Relaxed structures from a DFT study of CO adsorbed on Co/Si-terminated CoSi(100) precovered with 13.7 Si per nm²

They can include metastable forms and reference structures, such as a clean host or a free molecule. Learned potentials proposed many of the starting structures, and made any amorphous part.

A slab (CCo48OSi64), relaxed in rev-vdW-DF2 with the first 48 atoms held:
114
Lattice="12.4992 0 0 -3.1248 9.3744 0 0 0 27.5" pbc="T T F"
Co 0 2.219 6
Co 6.25 2.219 6
Co 3.125 5.344 6
Co 9.374 5.344 6
Co 0 8.469 6
Co 6.25 8.469 6
Si 0.983 0 6.055
Si 7.232 0 6.055
Si 4.107 3.125 6.055
Si 10.357 3.125 6.055
Si 0.983 6.25 6.055
Si 7.232 6.25 6.055
Si 4.687 0.58 6.874
Si 10.937 0.58 6.874
Co 2.468 1.562 6.929
Co 8.718 1.562 6.929
Si 1.562 3.704 6.874
Si 7.812 3.704 6.874
Co -0.657 4.687 6.929
Co 5.593 4.687 6.929
Si -1.562 6.829 6.874
Si 4.687 6.829 6.874
Co 2.468 7.812 6.929
Co 8.718 7.812 6.929
Co 4.687 2.468 8.21
Co 10.937 2.468 8.21
Co 1.562 5.593 8.21
Co 7.812 5.593 8.21
Co -1.562 8.718 8.21
Co 4.687 8.718 8.21
Si 0.58 1.562 8.264
Si 6.829 1.562 8.264
Si 3.704 4.687 8.264
Si 9.954 4.687 8.264
Si 0.58 7.812 8.264
Si 6.829 7.812 8.264
Co 5.344 0 9.138
Co 11.594 0 9.138
Si 3.125 0.983 9.084
Si 9.374 0.983 9.084
Co 2.219 3.125 9.138
Co 8.469 3.125 9.138
Si 0 4.107 9.084
Si 6.25 4.107 9.084
Co -0.906 6.25 9.138
Co 5.344 6.25 9.138
Si 3.125 7.232 9.084
Si 9.374 7.232 9.084
Co 0.012 2.226 10.405
Co 6.264 2.213 10.41
Co 3.119 5.336 10.44
Co 9.372 5.335 10.432
Co 0.003 8.464 10.437
Co 6.248 8.452 10.421
Si 0.988 0.015 10.498
Si 7.238 0.008 10.496
Si 4.119 3.121 10.476
Si 10.363 3.138 10.478
Si 0.98 6.25 10.496
Si 7.232 6.237 10.476
Si 4.708 0.574 11.287
Si 10.939 0.593 11.252
Co 2.446 1.583 11.349
Si 1.553 3.699 11.299
Si 7.807 3.674 11.302
Si 4.679 6.836 11.293
Si -1.57 6.854 11.29
Co 2.488 7.814 11.337
Co 8.739 7.802 11.303
Co 8.697 1.571 11.36
Co -0.65 4.706 11.35
Co 5.605 4.688 11.354
Co 4.725 2.442 12.602
Co 10.957 2.469 12.581
Si 3.734 4.62 12.687
Co 1.52 5.508 12.673
Co 7.805 5.488 12.653
Si 6.845 7.758 12.708
Co 4.731 8.728 12.674
Co -1.528 8.764 12.709
Si 0.588 1.612 12.834
Si 9.989 4.64 12.75
Si 0.616 7.759 12.761
Si 6.853 1.559 12.853
Si 3.202 0.936 13.411
Si 9.484 0.91 13.44
Si 9.315 7.143 13.449
Co 8.473 9.28 13.395
Co -0.984 6.297 13.499
Co 5.296 6.281 13.547
Si 3.095 7.189 13.496
Si 6.194 4.035 13.578
Si -0.043 4.07 13.6
Co 2.229 9.266 13.565
Co 2.254 3.098 13.687
Co 8.48 3.088 13.71
Si 2.712 5.217 14.841
Si 8.364 5.202 14.912
Si -0.985 7.915 15.142
Si 0.4 0.132 15.221
Si 5.526 7.879 15.153
Si 3.667 9.304 15.357
Si 0.972 9.252 15.506
Si 7.413 9.31 15.517
Si 3.427 2.233 15.601
Si 9.752 2.214 15.602
Si -1.888 5.763 15.62
Si 7.455 2.201 15.673
Si 1.132 2.382 15.678
Si -0.863 3.642 15.845
Si 6.136 5.655 15.764
Si 5.458 3.447 15.873
C 2.451 9.006 16.864
O 2.479 8.712 18.02

A slab (CCo48OSi64), relaxed in rev-vdW-DF2 with the first 48 atoms held:
114
Lattice="12.4992 0 0 -3.1248 9.3744 0 0 0 27.5" pbc="T T F"
Co 0 2.219 6
Co 6.25 2.219 6
Co 3.125 5.344 6
Co 9.374 5.344 6
Co 0 8.469 6
Co 6.25 8.469 6
Si 0.983 0 6.055
Si 7.232 0 6.055
Si 4.107 3.125 6.055
Si 10.357 3.125 6.055
Si 0.983 6.25 6.055
Si 7.232 6.25 6.055
Si 4.687 0.58 6.874
Si 10.937 0.58 6.874
Co 2.468 1.562 6.929
Co 8.718 1.562 6.929
Si 1.562 3.704 6.874
Si 7.812 3.704 6.874
Co -0.657 4.687 6.929
Co 5.593 4.687 6.929
Si -1.562 6.829 6.874
Si 4.687 6.829 6.874
Co 2.468 7.812 6.929
Co 8.718 7.812 6.929
Co 4.687 2.468 8.21
Co 10.937 2.468 8.21
Co 1.562 5.593 8.21
Co 7.812 5.593 8.21
Co -1.562 8.718 8.21
Co 4.687 8.718 8.21
Si 0.58 1.562 8.264
Si 6.829 1.562 8.264
Si 3.704 4.687 8.264
Si 9.954 4.687 8.264
Si 0.58 7.812 8.264
Si 6.829 7.812 8.264
Co 5.344 0 9.138
Co 11.594 0 9.138
Si 3.125 0.983 9.084
Si 9.374 0.983 9.084
Co 2.219 3.125 9.138
Co 8.469 3.125 9.138
Si 0 4.107 9.084
Si 6.25 4.107 9.084
Co -0.906 6.25 9.138
Co 5.344 6.25 9.138
Si 3.125 7.232 9.084
Si 9.374 7.232 9.084
Co 0.011 2.221 10.406
Co 6.267 2.22 10.406
Co 3.124 5.334 10.438
Co 9.372 5.336 10.434
Co -0.005 8.461 10.431
Co 6.244 8.455 10.429
Si 0.986 0.014 10.505
Si 7.237 0.012 10.505
Si 4.119 3.126 10.472
Si 10.362 3.135 10.482
Si 0.98 6.242 10.486
Si 7.231 6.239 10.479
Si 4.695 0.584 11.262
Si 10.94 0.588 11.262
Si 1.556 3.689 11.297
Si 7.809 3.679 11.304
Co -0.651 4.704 11.347
Si 4.682 6.845 11.297
Si -1.572 6.856 11.292
Co 2.492 7.807 11.31
Co 8.737 7.8 11.307
Co 2.448 1.576 11.363
Co 8.696 1.572 11.373
Co 5.607 4.697 11.352
Co 4.722 2.451 12.583
Co 10.961 2.465 12.588
Si 3.736 4.614 12.688
Co 1.522 5.501 12.654
Co 7.804 5.492 12.659
Si 0.61 7.763 12.731
Si 6.845 7.756 12.718
Co 4.72 8.742 12.724
Co -1.53 8.774 12.726
Si 0.592 1.608 12.843
Si 9.993 4.642 12.752
Si 6.855 1.586 12.859
Co 2.219 9.28 13.449
Co 8.472 9.268 13.422
Si 3.239 0.92 13.451
Si 9.488 0.918 13.458
Co -0.96 6.298 13.494
Co 5.287 6.284 13.55
Si 9.331 7.139 13.452
Si 3.082 7.18 13.461
Si 6.186 4.037 13.591
Si -0.031 4.068 13.589
Co 2.266 3.085 13.69
Co 8.479 3.109 13.725
Si 2.719 5.23 14.832
Si 8.383 5.231 14.922
Si -0.858 7.927 15.121
Si 5.422 7.91 15.147
Si 0.457 0.117 15.198
Si 3.545 9.365 15.267
Si 7.389 9.299 15.523
Si 9.73 2.201 15.612
Si 3.464 2.261 15.611
Si -1.859 5.792 15.625
Si 1.12 9.313 15.558
Si 7.426 2.212 15.682
Si 1.155 2.373 15.691
Si -0.869 3.633 15.813
Si 6.155 5.706 15.762
Si 5.467 3.503 15.924
C 8.621 4.317 18.328
O 8.592 3.92 19.391

A slab (CCo48OSi64), relaxed in rev-vdW-DF2 with the first 48 atoms held:
114
Lattice="12.4992 0 0 -3.1248 9.3744 0 0 0 27.5" pbc="T T F"
Co 0 2.219 6
Co 6.25 2.219 6
Co 3.125 5.344 6
Co 9.374 5.344 6
Co 0 8.469 6
Co 6.25 8.469 6
Si 0.983 0 6.055
Si 7.232 0 6.055
Si 4.107 3.125 6.055
Si 10.357 3.125 6.055
Si 0.983 6.25 6.055
Si 7.232 6.25 6.055
Si 4.687 0.58 6.874
Si 10.937 0.58 6.874
Co 2.468 1.562 6.929
Co 8.718 1.562 6.929
Si 1.562 3.704 6.874
Si 7.812 3.704 6.874
Co -0.657 4.687 6.929
Co 5.593 4.687 6.929
Si -1.562 6.829 6.874
Si 4.687 6.829 6.874
Co 2.468 7.812 6.929
Co 8.718 7.812 6.929
Co 4.687 2.468 8.21
Co 10.937 2.468 8.21
Co 1.562 5.593 8.21
Co 7.812 5.593 8.21
Co -1.562 8.718 8.21
Co 4.687 8.718 8.21
Si 0.58 1.562 8.264
Si 6.829 1.562 8.264
Si 3.704 4.687 8.264
Si 9.954 4.687 8.264
Si 0.58 7.812 8.264
Si 6.829 7.812 8.264
Co 5.344 0 9.138
Co 11.594 0 9.138
Si 3.125 0.983 9.084
Si 9.374 0.983 9.084
Co 2.219 3.125 9.138
Co 8.469 3.125 9.138
Si 0 4.107 9.084
Si 6.25 4.107 9.084
Co -0.906 6.25 9.138
Co 5.344 6.25 9.138
Si 3.125 7.232 9.084
Si 9.374 7.232 9.084
Co 0.007 2.231 10.415
Co 6.27 2.218 10.406
Co 3.123 5.333 10.434
Co 9.376 5.328 10.437
Co -0.003 8.46 10.428
Co 6.242 8.458 10.428
Si 0.984 0.016 10.498
Si 7.237 0.011 10.502
Si 4.122 3.125 10.468
Si 10.362 3.132 10.493
Si 0.98 6.246 10.486
Si 7.233 6.237 10.474
Si 4.695 0.581 11.257
Si 10.941 0.583 11.269
Co 2.452 1.581 11.348
Si 1.563 3.696 11.293
Si 7.809 3.674 11.302
Si 4.679 6.841 11.291
Si -1.573 6.859 11.301
Co 2.487 7.803 11.311
Co 8.733 7.791 11.3
Co 8.703 1.566 11.383
Co -0.655 4.723 11.381
Co 5.609 4.695 11.351
Co 4.72 2.447 12.575
Co 10.964 2.458 12.618
Si 3.733 4.612 12.681
Si 9.981 4.635 12.741
Co 1.524 5.504 12.657
Co 7.802 5.485 12.659
Si 6.848 7.742 12.713
Si 0.6 7.759 12.743
Co 4.723 8.729 12.712
Co -1.532 8.777 12.683
Si 0.602 1.603 12.819
Si 6.854 1.58 12.85
Si 3.237 0.908 13.441
Co 8.492 9.245 13.421
Co 2.226 9.281 13.435
Si 9.494 0.886 13.472
Co 5.273 6.267 13.541
Si 9.344 7.125 13.458
Si 3.08 7.179 13.461
Si 6.167 4.028 13.594
Si -0.006 4.065 13.582
Co -0.976 6.312 13.574
Co 2.27 3.087 13.682
Co 8.47 3.091 13.715
Si 2.702 5.225 14.836
Si 8.278 5.185 14.914
Si 0.615 0.06 15.075
Si 5.424 7.909 15.115
Si -0.676 7.876 15.284
Si 3.557 9.372 15.257
Si 10.557 5.544 15.515
Si 7.443 9.19 15.509
Si 4.299 0.019 15.565
Si 3.487 2.303 15.584
Si 9.702 2.035 15.667
Si 7.418 2.224 15.656
Si 1.187 2.302 15.69
Si -0.905 3.425 15.709
Si 6.098 5.717 15.794
Si 5.469 3.514 15.947
C -1.333 6.874 16.831
O -1.311 6.968 18.026

A slab (CCo48OSi64), relaxed in rev-vdW-DF2 with the first 48 atoms held:
114
Lattice="12.4992 0 0 -3.1248 9.3744 0 0 0 27.5" pbc="T T F"
Co 0 2.219 6
Co 6.25 2.219 6
Co 3.125 5.344 6
Co 9.374 5.344 6
Co 0 8.469 6
Co 6.25 8.469 6
Si 0.983 0 6.055
Si 7.232 0 6.055
Si 4.107 3.125 6.055
Si 10.357 3.125 6.055
Si 0.983 6.25 6.055
Si 7.232 6.25 6.055
Si 4.687 0.58 6.874
Si 10.937 0.58 6.874
Co 2.468 1.562 6.929
Co 8.718 1.562 6.929
Si 1.562 3.704 6.874
Si 7.812 3.704 6.874
Co -0.657 4.687 6.929
Co 5.593 4.687 6.929
Si -1.562 6.829 6.874
Si 4.687 6.829 6.874
Co 2.468 7.812 6.929
Co 8.718 7.812 6.929
Co 4.687 2.468 8.21
Co 10.937 2.468 8.21
Co 1.562 5.593 8.21
Co 7.812 5.593 8.21
Co -1.562 8.718 8.21
Co 4.687 8.718 8.21
Si 0.58 1.562 8.264
Si 6.829 1.562 8.264
Si 3.704 4.687 8.264
Si 9.954 4.687 8.264
Si 0.58 7.812 8.264
Si 6.829 7.812 8.264
Co 5.344 0 9.138
Co 11.594 0 9.138
Si 3.125 0.983 9.084
Si 9.374 0.983 9.084
Co 2.219 3.125 9.138
Co 8.469 3.125 9.138
Si 0 4.107 9.084
Si 6.25 4.107 9.084
Co -0.906 6.25 9.138
Co 5.344 6.25 9.138
Si 3.125 7.232 9.084
Si 9.374 7.232 9.084
Co 0.016 2.216 10.409
Co 6.246 2.216 10.429
Co 3.13 5.349 10.429
Co 9.376 5.33 10.424
Co -0.003 8.466 10.432
Co 6.236 8.454 10.426
Si 0.985 0.011 10.504
Si 7.228 0.013 10.502
Si 4.114 3.12 10.486
Si 10.367 3.125 10.477
Si 7.233 6.237 10.471
Si 0.988 6.253 10.486
Si 4.683 0.6 11.29
Si 10.933 0.583 11.259
Si 1.566 3.688 11.294
Si 7.806 3.679 11.297
Co -0.623 4.695 11.324
Co 5.605 4.69 11.343
Si -1.571 6.848 11.281
Si 4.682 6.85 11.301
Co 2.489 7.823 11.335
Co 8.738 7.788 11.303
Co 2.466 1.567 11.351
Co 8.688 1.56 11.369
Co 10.977 2.466 12.586
Co 1.566 5.521 12.643
Co 7.826 5.508 12.637
Co 4.722 2.48 12.698
Si 10.017 4.638 12.692
Si 3.75 4.679 12.665
Si 0.605 7.767 12.737
Si 6.848 7.753 12.696
Co 4.703 8.741 12.734
Co -1.54 8.754 12.711
Si 0.595 1.594 12.824
Si 6.85 1.595 12.883
Co -0.93 6.266 13.447
Co 8.446 9.266 13.409
Si 3.171 0.923 13.485
Si 9.487 0.923 13.459
Si 3.054 7.213 13.51
Si 9.36 7.154 13.468
Co 2.178 9.31 13.5
Co 2.233 3.115 13.624
Co 8.512 3.11 13.643
Si -0.012 4.09 13.57
Si 6.248 4.101 13.589
Co 5.266 6.342 13.6
Si 2.768 5.22 14.875
Si 8.606 5.271 14.883
Si 4.185 2.957 15.004
Si 5.364 8.126 15.037
Si -2.632 9.367 15.124
Si -0.845 7.761 15.185
Si 6.542 0.083 15.402
Si 6.377 5.813 15.531
Si 7.372 9.373 15.543
Si 1.365 2.166 15.593
Si 9.683 2.288 15.571
Si 7.335 2.36 15.567
C 5.89 3.667 15.554
Si -1.64 5.592 15.617
Si 0.995 9.282 15.607
Si -0.715 3.417 15.783
O 5.762 4.643 16.596
Si 3.354 1.799 16.901

A slab (CCo48OSi64), relaxed in rev-vdW-DF2 with the first 48 atoms held:
114
Lattice="12.4992 0 0 -3.1248 9.3744 0 0 0 27.5" pbc="T T F"
Co 0 2.219 6
Co 6.25 2.219 6
Co 3.125 5.344 6
Co 9.374 5.344 6
Co 0 8.469 6
Co 6.25 8.469 6
Si 0.983 0 6.055
Si 7.232 0 6.055
Si 4.107 3.125 6.055
Si 10.357 3.125 6.055
Si 0.983 6.25 6.055
Si 7.232 6.25 6.055
Si 4.687 0.58 6.874
Si 10.937 0.58 6.874
Co 2.468 1.562 6.929
Co 8.718 1.562 6.929
Si 1.562 3.704 6.874
Si 7.812 3.704 6.874
Co -0.657 4.687 6.929
Co 5.593 4.687 6.929
Si -1.562 6.829 6.874
Si 4.687 6.829 6.874
Co 2.468 7.812 6.929
Co 8.718 7.812 6.929
Co 4.687 2.468 8.21
Co 10.937 2.468 8.21
Co 1.562 5.593 8.21
Co 7.812 5.593 8.21
Co -1.562 8.718 8.21
Co 4.687 8.718 8.21
Si 0.58 1.562 8.264
Si 6.829 1.562 8.264
Si 3.704 4.687 8.264
Si 9.954 4.687 8.264
Si 0.58 7.812 8.264
Si 6.829 7.812 8.264
Co 5.344 0 9.138
Co 11.594 0 9.138
Si 3.125 0.983 9.084
Si 9.374 0.983 9.084
Co 2.219 3.125 9.138
Co 8.469 3.125 9.138
Si 0 4.107 9.084
Si 6.25 4.107 9.084
Co -0.906 6.25 9.138
Co 5.344 6.25 9.138
Si 3.125 7.232 9.084
Si 9.374 7.232 9.084
Co 0.013 2.221 10.408
Co 6.262 2.213 10.412
Co 3.117 5.334 10.436
Co 9.384 5.336 10.424
Co -0.004 8.46 10.433
Co 6.241 8.458 10.431
Si 0.986 0.014 10.505
Si 7.236 0.01 10.508
Si 4.118 3.121 10.475
Si 10.364 3.134 10.485
Si 0.978 6.241 10.491
Si 7.237 6.246 10.465
Si 4.695 0.588 11.268
Si 10.94 0.591 11.263
Si 1.556 3.689 11.301
Si 7.806 3.683 11.293
Co 5.606 4.704 11.323
Si 4.678 6.846 11.3
Si -1.572 6.854 11.296
Co 2.492 7.806 11.315
Co 8.738 7.803 11.306
Co 2.453 1.575 11.362
Co 8.69 1.575 11.384
Co -0.647 4.702 11.352
Co 4.726 2.466 12.612
Co 10.96 2.464 12.597
Co 7.836 5.511 12.617
Si 3.738 4.614 12.674
Co 1.528 5.496 12.665
Si 0.606 7.756 12.731
Si 6.842 7.758 12.715
Co 4.714 8.741 12.739
Co -1.533 8.77 12.724
Si 0.597 1.608 12.845
Si 9.997 4.641 12.754
Si 6.845 1.585 12.865
Si 3.234 0.912 13.447
Co 8.467 9.272 13.425
Si 9.484 0.911 13.46
Si 6.215 4.08 13.508
Co -0.966 6.294 13.504
Co 5.283 6.265 13.545
Si 9.325 7.141 13.46
Si 3.071 7.181 13.47
Co 2.21 9.282 13.46
Si -0.027 4.065 13.6
Co 2.282 3.084 13.709
Co 8.452 3.111 13.732
Si 2.785 5.235 14.846
Si 8.382 5.221 14.904
Si -0.871 7.919 15.127
Si 0.447 0.107 15.21
Si 5.428 7.878 15.155
Si 3.544 9.316 15.275
Si 7.389 9.287 15.527
Si 3.444 2.227 15.597
Si 9.751 2.207 15.605
Si -1.867 5.782 15.637
Si 1.112 9.29 15.566
Si 7.445 2.162 15.663
Si 1.145 2.361 15.695
Si 6.119 5.618 15.695
Si -0.854 3.641 15.833
Si 5.45 3.405 16.095
C 5.376 3.282 17.971
O 5.36 3.359 19.119
